Relaxed structures: P-3m1 ZrTe2(0001) on I4/mmm Sr4As2O(001)

5 cells of ZrTe2(0001) on 3 of Sr4As2O(001), with [1-100] along [1-10]; the film is strained by +2.9% and −0.9% in the plane and −1.2% along its normal. The learned potential PET-MAD placed the film on the substrate, for up to three pairs of terminations. DFT then relaxed up to 6 Å on each side of the interface, with the rest of the substrate held and the rest of the film rigid, and the same atoms of each slab alone.

The interface (18 As, 9 O, 36 Sr, 20 Te and 10 Zr atoms), relaxed in r2SCAN+rVV10:
93
Lattice="4.8388 4.8388 0 -9.6777 4.8388 0 0 0 50.4" pbc="T T F"
Sr 0.001 0.007 7.665
Sr -4.838 4.846 7.665
Sr 0.001 4.846 7.665
As -2.423 2.415 8.199
As 2.415 2.415 8.199
As -2.423 7.254 8.199
O -4.839 4.838 10.269
O 0 4.838 10.269
O 4.839 4.838 10.269
Sr -0.003 2.42 10.398
Sr -7.26 4.838 10.396
Sr -2.421 4.838 10.396
Sr 2.418 4.838 10.396
Sr -4.841 7.259 10.398
Sr -0.003 7.259 10.398
As -2.419 2.419 12.654
As 2.419 2.419 12.654
As -2.419 7.258 12.654
Sr 0 0 13.264
Sr -4.839 4.839 13.264
Sr 0 4.839 13.264
Sr -2.419 2.419 15.766
Sr 2.419 2.419 15.766
Sr -2.419 7.258 15.766
As 0 0 16.376
As -4.839 4.839 16.376
As 0 4.839 16.376
Sr -4.839 2.419 18.59
O -2.419 2.419 18.59
Sr 0 2.419 18.59
O 2.419 2.419 18.59
Sr -7.258 4.839 18.59
Sr -2.419 4.839 18.59
Sr 2.419 4.839 18.59
Sr -4.839 7.258 18.59
O -2.419 7.258 18.59
As 0 0 20.805
As -4.839 4.839 20.805
As 0 4.839 20.805
Sr -2.419 2.419 21.415
Sr 2.419 2.419 21.415
Sr -2.419 7.258 21.415
Sr 0 0 23.917
Sr -4.839 4.839 23.917
Sr 0 4.839 23.917
As -2.419 2.419 24.527
As 2.419 2.419 24.527
As -2.419 7.258 24.527
O 0.001 4.838 26.519
O -4.837 4.835 26.581
O 4.837 4.839 26.578
Sr 2.418 4.835 26.701
Sr -7.261 4.854 26.713
Sr -4.823 7.253 26.717
Sr -0.002 7.254 26.703
Sr -0.005 2.427 26.789
Sr -2.411 4.833 26.8
As -2.436 2.397 28.903
As -7.232 7.264 28.896
As -2.411 7.291 28.898
Sr -4.98 4.779 29.702
Sr -4.878 9.551 29.695
Sr 0.188 4.992 29.828
Te -5.038 2.587 32.437
Te 2.666 4.554 32.439
Te -7.913 5.543 32.432
Te -4.046 6.521 32.434
Te -1.222 3.528 32.473
Zr 1.051 2.917 34.233
Zr -5.698 4.867 34.215
Zr -1.838 5.807 34.231
Zr -4.729 8.736 34.216
Zr -2.815 1.939 34.279
Te -6.376 7.089 35.946
Te -2.505 8.06 35.945
Te -0.566 1.269 35.975
Te -3.487 4.192 35.974
Te 0.388 5.145 35.986
Te -1.25 3.505 39.161
Te 2.621 4.473 39.161
Te -8.024 5.441 39.161
Te -4.153 6.409 39.161
Te -0.282 7.376 39.161
Zr -2.883 1.868 40.906
Zr 0.988 2.836 40.906
Zr -5.786 4.771 40.906
Zr -1.915 5.739 40.906
Zr -4.818 8.642 40.906
Te -0.637 1.215 42.657
Te -3.541 4.119 42.657
Te 0.33 5.086 42.657
Te -6.444 7.022 42.657
Te -2.573 7.99 42.657

The strained slab of P-3m1 ZrTe2(0001) alone (20 Te and 10 Zr atoms), relaxed in r2SCAN+rVV10:
30
Lattice="4.8388 4.8388 0 -9.6777 4.8388 0 0 0 24" pbc="T T F"
Te -5.054 2.605 6.883
Te -1.183 3.571 6.881
Te 2.688 4.54 6.882
Te -7.957 5.509 6.881
Te -4.085 6.476 6.882
Zr -2.812 1.931 8.631
Zr 1.059 2.9 8.631
Zr -5.714 4.836 8.632
Zr -1.843 5.802 8.632
Zr -4.746 8.706 8.63
Te -0.57 1.282 10.374
Te -3.473 4.186 10.376
Te 0.398 5.155 10.377
Te -6.377 7.09 10.375
Te -2.507 8.058 10.376
Te -5.104 2.553 13.624
Te -1.232 3.521 13.624
Te 2.639 4.489 13.624
Te -8.007 5.456 13.624
Te -4.136 6.424 13.624
Zr -2.865 1.883 15.369
Zr 1.006 2.851 15.369
Zr -5.768 4.787 15.369
Zr -1.897 5.754 15.369
Zr -4.801 8.658 15.369
Te -0.62 1.231 17.119
Te -3.523 4.134 17.119
Te 0.348 5.102 17.119
Te -6.426 7.037 17.119
Te -2.555 8.005 17.119
